Relaxed structures from a DFT study of Cu on Mo's site at the 1/2⟨111⟩ 71° mixed dislocation in Mo (Im-3m)

They can include metastable forms and reference structures, such as a clean host or a free molecule. Learned potentials proposed many of the starting structures, and made any amorphous part.

The defect in the dipole's cell (CuMo608), relaxed in PBEsol with the first 420 atoms held:
609
Lattice="37.2058 0 -0.4518 1.2365 31.0146 0.4354 0 0 8.1315" pbc="T T T"
Mo 36.503 13.11 -0.17
Mo 28.993 4.07 -0.117
Mo 36.82 4.25 -0.085
Mo 21.181 4.267 -0.144
Mo 25.13 6.333 -0.12
Mo 32.86 6.316 -0.112
Mo 17.371 6.608 -0.111
Mo 28.992 8.49 -0.117
Mo 36.648 8.634 -0.127
Mo 21.357 8.67 -0.1
Mo 32.789 10.741 -0.128
Mo 25.204 10.775 -0.101
Mo 28.992 12.929 -0.115
Mo 21.506 13.174 -0.055
Mo 13.905 9.036 0.001
Mo 17.725 11.089 -0.047
Mo 14.124 13.567 0.037
Mo 17.855 15.637 0.018
Mo 10.41 11.468 0.111
Mo 10.399 15.875 0.106
Mo 6.924 9.01 0.228
Mo 6.688 13.537 0.182
Mo 2.95 15.581 0.2
Mo 3.434 6.584 0.337
Mo 3.089 11.046 0.273
Mo 3.693 2.279 0.429
Mo 7.634 4.643 0.438
Mo 38.205 30.953 0.424
Mo 7.77 0.3 0.521
Mo 15.705 0.194 0.643
Mo 11.747 2.535 0.604
Mo 19.779 2.158 0.719
Mo 15.888 4.507 0.737
Mo 11.963 6.821 0.708
Mo 35.222 15.301 0.719
Mo 35.569 2.031 0.842
Mo 31.592 4.093 0.797
Mo 23.794 4.17 0.767
Mo 27.705 6.286 0.785
Mo 35.445 6.386 0.794
Mo 19.969 6.503 0.786
Mo 31.546 8.502 0.784
Mo 23.896 8.584 0.795
Mo 16.336 8.886 0.841
Mo 27.727 10.72 0.792
Mo 35.31 10.815 0.764
Mo 20.198 10.967 0.831
Mo 31.505 12.939 0.774
Mo 23.987 13.062 0.827
Mo 16.582 13.432 0.902
Mo 20.321 15.509 0.894
Mo 5.072 28.987 0.946
Mo 9.275 9.206 1.041
Mo 12.848 11.391 0.952
Mo 9.16 13.642 1.036
Mo 12.898 15.846 0.98
Mo 16.654 17.957 0.961
Mo 9.136 18.08 1.014
Mo 5.331 20.204 1.024
Mo 12.914 20.298 0.997
Mo 16.745 22.435 0.993
Mo 9.094 22.517 1.004
Mo 5.196 24.632 0.994
Mo 12.935 24.733 1.003
Mo 16.847 26.849 1.021
Mo 9.049 26.926 0.991
Mo 12.955 29.146 1.013
Mo 5.542 11.198 1.137
Mo 5.418 15.718 1.07
Mo 1.664 17.777 1.082
Mo 6.079 6.699 1.244
Mo 1.978 8.735 1.219
Mo 1.771 13.242 1.159
Mo 2.253 4.361 1.279
Mo 2.436 0.066 1.365
Mo 6.379 2.417 1.367
Mo 10.411 0.344 1.469
Mo 10.405 4.759 1.465
Mo 18.37 0.067 1.57
Mo 14.434 2.425 1.569
Mo 37.691 15.438 1.589
Mo 26.396 4.1 1.68
Mo 34.199 4.157 1.712
Mo 18.549 4.379 1.656
Mo 30.28 6.28 1.691
Mo 22.553 6.41 1.687
Mo 14.726 6.717 1.691
Mo 26.442 8.519 1.693
Mo 34.1 8.553 1.686
Mo 18.83 8.77 1.719
Mo 30.258 10.707 1.687
Mo 22.694 10.862 1.719
Mo 26.483 12.975 1.71
Mo 34.012 13.005 1.66
Mo 15.277 11.234 1.798
Mo 19.039 13.299 1.776
Mo 19.135 17.845 1.843
Mo 11.562 9.219 1.891
Mo 11.65 13.653 1.893
Mo 7.902 15.827 1.942
Mo 15.384 15.757 1.855
Mo 11.649 18.09 1.903
Mo 15.437 20.244 1.889
Mo 7.852 20.278 1.916
Mo 3.993 22.384 1.915
Mo 11.648 22.529 1.905
Mo 7.78 24.703 1.9
Mo 15.511 24.686 1.909
Mo 3.821 26.769 1.873
Mo 11.648 26.949 1.905
Mo 7.714 29.086 1.871
Mo 15.577 29.082 1.937
Mo 7.973 11.368 1.982
Mo 4.231 13.387 2.03
Mo 4.138 17.908 1.959
Mo 0.83 6.478 2.149
Mo 4.482 8.855 2.097
Mo 0.609 10.919 2.105
Mo 1.02 2.149 2.216
Mo 4.919 4.491 2.198
Mo 8.834 6.815 2.218
Mo 5.109 0.192 2.293
Mo 9.07 2.532 2.331
Mo 13.05 0.301 2.416
Mo 17.114 2.289 2.507
Mo 13.177 4.653 2.495
Mo 36.503 13.11 2.54
Mo 28.993 4.07 2.593
Mo 36.82 4.25 2.625
Mo 21.181 4.267 2.567
Mo 25.13 6.333 2.59
Mo 32.86 6.316 2.599
Mo 17.371 6.608 2.6
Mo 28.992 8.49 2.594
Mo 36.648 8.634 2.584
Mo 21.357 8.67 2.61
Mo 32.789 10.741 2.583
Mo 25.204 10.775 2.61
Mo 28.992 12.929 2.596
Mo 13.905 9.036 2.712
Mo 17.725 11.089 2.663
Mo 21.506 13.174 2.656
Mo 14.124 13.567 2.748
Mo 17.855 15.637 2.729
Mo 2.414 28.87 2.735
Mo 10.41 11.467 2.822
Mo 10.399 15.875 2.816
Mo 6.629 18.014 2.839
Mo 14.158 18.044 2.789
Mo 2.826 20.1 2.846
Mo 17.947 20.157 2.78
Mo 10.383 20.311 2.812
Mo 6.541 22.465 2.813
Mo 14.199 22.5 2.805
Mo 2.604 24.541 2.802
Mo 10.36 24.739 2.807
Mo 6.441 26.862 2.786
Mo 14.244 26.919 2.819
Mo 10.339 29.147 2.796
Mo 6.924 9.01 2.939
Mo 6.688 13.537 2.893
Mo 2.95 15.581 2.911
Mo 18.212 28.98 2.86
Mo 3.434 6.584 3.047
Mo 3.089 11.046 2.983
Mo 3.693 2.279 3.139
Mo 7.634 4.643 3.148
Mo 38.205 30.953 3.135
Mo 7.77 0.3 3.232
Mo 11.747 2.535 3.315
Mo 15.705 0.194 3.353
Mo 19.779 2.158 3.43
Mo 15.888 4.507 3.448
Mo 11.963 6.821 3.419
Mo 35.222 15.301 3.429
Mo 31.592 4.093 3.508
Mo 23.794 4.17 3.477
Mo 27.705 6.286 3.495
Mo 35.445 6.386 3.505
Mo 19.969 6.503 3.497
Mo 31.546 8.502 3.495
Mo 23.896 8.584 3.505
Mo 27.727 10.72 3.502
Mo 35.31 10.815 3.475
Mo 20.198 10.967 3.542
Mo 31.505 12.939 3.485
Mo 23.987 13.062 3.537
Mo 35.569 2.031 3.553
Mo 16.336 8.886 3.552
Mo 16.582 13.432 3.612
Mo 20.321 15.509 3.605
Mo 12.848 11.391 3.662
Mo 9.16 13.642 3.746
Mo 12.898 15.846 3.691
Mo 16.654 17.957 3.672
Mo 9.136 18.08 3.725
Mo 5.331 20.204 3.735
Mo 12.914 20.298 3.707
Mo 16.745 22.435 3.704
Mo 9.094 22.517 3.714
Mo 5.196 24.632 3.704
Mo 12.935 24.733 3.714
Mo 16.847 26.849 3.732
Mo 9.049 26.926 3.701
Mo 5.072 28.987 3.657
Mo 12.955 29.146 3.724
Mo 9.274 9.205 3.752
Mo 5.542 11.198 3.848
Mo 5.418 15.718 3.78
Mo 1.664 17.777 3.792
Mo 1.978 8.735 3.929
Mo 1.771 13.242 3.869
Mo 2.253 4.361 3.99
Mo 6.079 6.699 3.954
Mo 2.436 0.066 4.075
Mo 6.379 2.417 4.078
Mo 10.411 0.344 4.179
Mo 10.405 4.759 4.176
Mo 18.37 0.067 4.28
Mo 14.434 2.425 4.279
Mo 37.691 15.438 4.299
Mo 26.396 4.1 4.39
Mo 34.199 4.157 4.423
Mo 18.549 4.379 4.367
Mo 30.28 6.28 4.402
Mo 22.553 6.41 4.398
Mo 14.726 6.717 4.402
Mo 26.442 8.519 4.404
Mo 34.1 8.553 4.396
Mo 18.83 8.77 4.429
Mo 30.258 10.707 4.397
Mo 22.694 10.862 4.429
Mo 26.483 12.975 4.42
Mo 34.012 13.005 4.37
Mo 15.277 11.234 4.509
Mo 19.039 13.299 4.487
Mo 11.562 9.219 4.602
Mo 11.65 13.653 4.603
Mo 15.384 15.757 4.565
Mo 19.135 17.845 4.553
Mo 11.649 18.09 4.613
Mo 15.437 20.244 4.6
Mo 7.852 20.278 4.627
Mo 3.993 22.384 4.626
Mo 11.648 22.529 4.616
Mo 7.78 24.703 4.61
Mo 15.511 24.686 4.619
Mo 3.821 26.769 4.584
Mo 11.648 26.949 4.616
Mo 7.714 29.086 4.581
Mo 15.577 29.082 4.647
Mo 7.973 11.368 4.693
Mo 4.231 13.387 4.741
Mo 7.902 15.827 4.653
Mo 4.138 17.908 4.669
Mo 4.482 8.855 4.808
Mo 0.609 10.919 4.816
Mo 1.02 2.149 4.926
Mo 4.919 4.491 4.909
Mo 0.83 6.478 4.86
Mo 8.834 6.815 4.928
Mo 5.109 0.192 5.004
Mo 9.07 2.532 5.041
Mo 13.05 0.301 5.126
Mo 17.114 2.289 5.218
Mo 13.177 4.653 5.205
Mo 28.993 4.07 5.304
Mo 36.82 4.25 5.336
Mo 21.181 4.267 5.277
Mo 25.13 6.333 5.301
Mo 32.86 6.316 5.309
Mo 17.371 6.608 5.31
Mo 28.992 8.49 5.304
Mo 36.648 8.634 5.294
Mo 21.357 8.67 5.321
Mo 32.788 10.741 5.293
Mo 25.204 10.775 5.32
Mo 28.992 12.929 5.307
Mo 36.503 13.11 5.251
Mo 13.905 9.036 5.422
Mo 17.725 11.089 5.374
Mo 21.506 13.174 5.366
Mo 17.855 15.637 5.439
Mo 2.414 28.87 5.445
Mo 10.41 11.467 5.532
Mo 14.124 13.567 5.459
Mo 10.399 15.875 5.527
Mo 14.158 18.044 5.5
Mo 17.947 20.157 5.49
Mo 10.383 20.311 5.522
Mo 6.541 22.465 5.524
Mo 14.199 22.5 5.516
Mo 2.604 24.541 5.512
Mo 10.36 24.739 5.518
Mo 6.441 26.862 5.497
Mo 14.244 26.919 5.529
Mo 10.339 29.147 5.507
Mo 6.924 9.01 5.649
Mo 6.688 13.537 5.603
Mo 2.95 15.581 5.621
Mo 6.629 18.014 5.55
Mo 2.826 20.1 5.556
Mo 18.212 28.98 5.57
Mo 3.089 11.046 5.694
Mo 3.693 2.279 5.85
Mo 3.434 6.584 5.758
Mo 38.205 30.953 5.845
Mo 7.77 0.3 5.942
Mo 7.634 4.642 5.859
Mo 11.747 2.535 6.025
Mo 15.705 0.194 6.064
Mo 19.779 2.158 6.14
Mo 11.963 6.821 6.129
Mo 35.222 15.301 6.14
Mo 31.592 4.093 6.218
Mo 23.794 4.17 6.188
Mo 15.888 4.507 6.158
Mo 27.705 6.286 6.206
Mo 35.445 6.386 6.215
Mo 19.969 6.503 6.207
Mo 31.546 8.502 6.205
Mo 23.896 8.584 6.216
Mo 27.727 10.72 6.213
Mo 35.31 10.815 6.185
Mo 31.505 12.939 6.195
Mo 23.987 13.062 6.248
Mo 35.569 2.031 6.263
Mo 16.336 8.886 6.262
Mo 20.198 10.967 6.252
Mo 16.582 13.432 6.323
Mo 20.321 15.509 6.315
Mo 12.848 11.39 6.373
Mo 12.898 15.846 6.401
Mo 16.654 17.957 6.382
Mo 9.136 18.08 6.435
Mo 5.331 20.204 6.445
Mo 12.914 20.298 6.418
Mo 16.745 22.435 6.415
Mo 9.094 22.517 6.425
Mo 5.196 24.632 6.415
Mo 12.935 24.733 6.424
Mo 16.847 26.849 6.442
Mo 9.049 26.926 6.412
Mo 5.072 28.987 6.367
Mo 12.955 29.146 6.434
Mo 9.274 9.206 6.463
Mo 9.16 13.642 6.457
Mo 5.418 15.718 6.491
Mo 1.664 17.777 6.503
Mo 1.978 8.735 6.64
Mo 5.542 11.198 6.558
Mo 1.771 13.242 6.58
Mo 2.253 4.361 6.7
Mo 6.079 6.699 6.665
Mo 2.436 0.066 6.786
Mo 6.379 2.417 6.789
Mo 10.411 0.344 6.89
Mo 10.405 4.758 6.887
Mo 18.37 0.067 6.991
Mo 14.434 2.425 6.99
Mo 37.691 15.438 7.009
Mo 26.396 4.1 7.101
Mo 34.199 4.157 7.134
Mo 18.549 4.379 7.078
Mo 30.28 6.28 7.113
Mo 22.553 6.41 7.109
Mo 14.726 6.717 7.113
Mo 26.442 8.519 7.115
Mo 34.1 8.553 7.107
Mo 18.83 8.77 7.14
Mo 30.258 10.707 7.108
Mo 22.694 10.862 7.14
Mo 26.483 12.975 7.131
Mo 34.012 13.005 7.081
Mo 15.277 11.234 7.22
Mo 19.039 13.299 7.198
Mo 11.562 9.219 7.313
Mo 11.65 13.653 7.314
Mo 15.384 15.757 7.276
Mo 19.135 17.845 7.264
Mo 11.649 18.09 7.324
Mo 15.437 20.244 7.311
Mo 7.852 20.278 7.338
Mo 3.993 22.384 7.337
Mo 11.648 22.529 7.327
Mo 7.78 24.703 7.321
Mo 15.511 24.686 7.33
Mo 3.821 26.769 7.295
Mo 11.648 26.949 7.327
Mo 7.714 29.086 7.292
Mo 7.973 11.368 7.404
Mo 7.902 15.827 7.364
Mo 4.138 17.908 7.38
Mo 15.577 29.082 7.358
Mo 4.482 8.855 7.519
Mo 0.609 10.919 7.527
Mo 4.231 13.387 7.452
Mo 1.02 2.149 7.637
Mo 4.919 4.491 7.62
Mo 0.83 6.478 7.571
Mo 8.834 6.815 7.639
Mo 5.109 0.192 7.715
Mo 13.05 0.301 7.837
Mo 9.07 2.532 7.752
Mo 17.114 2.289 7.929
Mo 13.177 4.653 7.916
Mo 14.158 18.044 8.211
Mo 17.947 20.157 8.201
Mo 10.383 20.311 8.233
Mo 6.541 22.465 8.235
Mo 14.199 22.5 8.227
Mo 2.604 24.541 8.223
Mo 10.36 24.739 8.229
Mo 6.441 26.862 8.208
Mo 14.244 26.919 8.24
Mo 2.414 28.87 8.156
Mo 10.339 29.147 8.218
Mo 6.629 18.014 8.261
Mo 2.826 20.1 8.267
Mo 18.212 28.98 8.281
Mo 32.736 15.197 -0.157
Mo 25.066 1.932 -0.143
Mo 32.927 1.934 -0.079
Mo 25.259 15.263 -0.07
Mo 21.602 17.717 0.009
Mo 25.358 19.773 -0.021
Mo 21.806 22.247 0.066
Mo 25.9 24.279 0.095
Mo 22.098 26.637 0.136
Mo 26.215 28.579 0.234
Mo 22.275 30.948 0.223
Mo 30.268 26.253 0.345
Mo 30.23 30.666 0.333
Mo 34.263 28.603 0.429
Mo 34.575 24.319 0.546
Mo 35.095 19.824 0.647
Mo 31.477 17.387 0.745
Mo 31.364 21.796 0.715
Mo 27.685 1.871 0.781
Mo 27.744 15.176 0.804
Mo 27.799 19.659 0.819
Mo 24.061 17.582 0.882
Mo 24.293 22.119 0.934
Mo 20.441 20.05 0.955
Mo 1.457 22.283 1.022
Mo 20.673 24.516 1.001
Mo 1.184 26.657 0.962
Cu 28.511 24.198 1.133
Mo 24.76 26.499 1.06
Mo 20.865 28.859 1.072
Mo 28.901 28.466 1.21
Mo 24.94 30.819 1.155
Mo 32.87 30.718 1.272
Mo 33.017 26.38 1.363
Mo 36.949 28.742 1.362
Mo 37.551 19.972 1.514
Mo 33.711 22.012 1.548
Mo 37.209 24.435 1.453
Mo 22.43 2.036 1.642
Mo 33.949 17.486 1.602
Mo 30.301 1.871 1.706
Mo 30.24 15.15 1.678
Mo 26.52 17.458 1.742
Mo 30.215 19.588 1.664
Mo 22.786 15.38 1.767
Mo 22.913 19.925 1.83
Mo 26.72 21.976 1.754
Mo 19.283 22.349 1.887
Mo 23.27 24.405 1.902
Mo 19.462 26.753 1.932
Mo 23.535 28.723 2
Mo 27.457 26.394 2.073
Mo 27.595 30.708 2.094
Mo 31.578 28.486 2.187
Mo 35.533 30.827 2.209
Mo 31.826 24.197 2.295
Mo 35.727 26.53 2.304
Mo 36.156 22.164 2.399
Mo 36.408 17.632 2.468
Mo 32.663 19.653 2.508
Mo 25.065 1.934 2.567
Mo 32.926 1.933 2.631
Mo 32.736 15.198 2.554
Mo 25.259 15.263 2.641
Mo 28.992 17.378 2.595
Mo 29.079 21.919 2.563
Mo 21.602 17.718 2.72
Mo 25.361 19.782 2.689
Mo 21.807 22.247 2.777
Mo 25.94 24.295 2.808
Mo 18.089 24.609 2.812
Mo 22.096 26.637 2.846
Mo 26.208 28.591 2.948
Mo 22.274 30.95 2.933
Mo 30.245 26.262 3.047
Mo 30.232 30.671 3.044
Mo 34.263 28.605 3.14
Mo 34.563 24.322 3.254
Mo 35.094 19.823 3.356
Mo 31.356 21.823 3.438
Mo 27.685 1.869 3.492
Mo 27.744 15.177 3.513
Mo 31.477 17.386 3.453
Mo 27.791 19.642 3.525
Mo 24.06 17.582 3.591
Mo 24.297 22.125 3.648
Mo 20.441 20.05 3.665
Mo 1.456 22.283 3.731
Mo 20.672 24.516 3.713
Mo 1.184 26.657 3.672
Mo 28.695 24.226 3.842
Mo 24.761 26.497 3.775
Mo 20.866 28.859 3.783
Mo 28.905 28.479 3.925
Mo 24.94 30.818 3.868
Mo 32.872 30.721 3.985
Mo 33.022 26.379 4.073
Mo 36.949 28.74 4.074
Mo 37.55 19.973 4.225
Mo 37.208 24.434 4.163
Mo 33.95 17.485 4.313
Mo 33.711 22.011 4.26
Mo 30.3 1.873 4.416
Mo 22.432 2.034 4.352
Mo 30.24 15.15 4.389
Mo 30.223 19.575 4.365
Mo 22.786 15.38 4.478
Mo 26.52 17.456 4.452
Mo 22.913 19.925 4.539
Mo 26.722 21.978 4.466
Mo 19.283 22.349 4.598
Mo 23.276 24.406 4.606
Mo 19.461 26.752 4.643
Mo 23.534 28.725 4.711
Mo 27.476 26.352 4.76
Mo 27.593 30.708 4.807
Mo 31.571 28.476 4.896
Mo 35.535 30.827 4.919
Mo 31.839 24.204 4.997
Mo 35.724 26.529 5.014
Mo 36.157 22.164 5.109
Mo 36.409 17.632 5.177
Mo 32.662 19.658 5.219
Mo 25.066 1.934 5.279
Mo 32.925 1.931 5.343
Mo 32.737 15.195 5.264
Mo 28.993 17.375 5.306
Mo 29.06 21.783 5.279
Mo 25.258 15.261 5.351
Mo 21.601 17.717 5.43
Mo 25.361 19.776 5.396
Mo 21.803 22.248 5.486
Mo 25.917 24.291 5.532
Mo 18.089 24.609 5.523
Mo 22.097 26.636 5.557
Mo 22.273 30.949 5.644
Mo 26.225 28.565 5.667
Mo 30.258 26.25 5.776
Mo 30.235 30.668 5.758
Mo 34.261 28.606 5.852
Mo 34.568 24.319 5.971
Mo 35.095 19.822 6.067
Mo 27.686 1.869 6.202
Mo 27.744 15.177 6.224
Mo 31.476 17.387 6.165
Mo 27.794 19.636 6.248
Mo 31.351 21.836 6.154
Mo 24.06 17.581 6.301
Mo 20.441 20.05 6.375
Mo 24.291 22.121 6.353
Mo 1.457 22.283 6.442
Mo 20.671 24.515 6.422
Mo 1.184 26.657 6.383
Mo 28.74 24.159 6.503
Mo 24.763 26.499 6.485
Mo 20.865 28.858 6.493
Mo 28.896 28.472 6.63
Mo 24.941 30.817 6.577
Mo 32.874 30.722 6.693
Mo 33.02 26.374 6.783
Mo 36.949 28.741 6.783
Mo 37.55 19.973 6.935
Mo 37.21 24.435 6.872
Mo 33.95 17.485 7.023
Mo 33.715 22.011 6.966
Mo 30.301 1.872 7.128
Mo 22.43 2.035 7.063
Mo 30.241 15.15 7.1
Mo 30.224 19.565 7.084
Mo 22.786 15.38 7.189
Mo 26.52 17.456 7.164
Mo 22.913 19.922 7.249
Mo 26.708 21.956 7.166
Mo 19.283 22.349 7.309
Mo 23.27 24.408 7.322
Mo 19.461 26.752 7.354
Mo 23.535 28.723 7.42
Mo 27.516 26.301 7.497
Mo 27.595 30.706 7.517
Mo 31.57 28.475 7.611
Mo 35.534 30.829 7.63
Mo 31.833 24.197 7.723
Mo 35.727 26.53 7.725
Mo 36.159 22.163 7.82
Mo 36.409 17.632 7.888
Mo 32.661 19.657 7.926
Mo 28.991 17.376 8.02
Mo 29.042 21.901 8.007
Mo 18.088 24.61 8.233
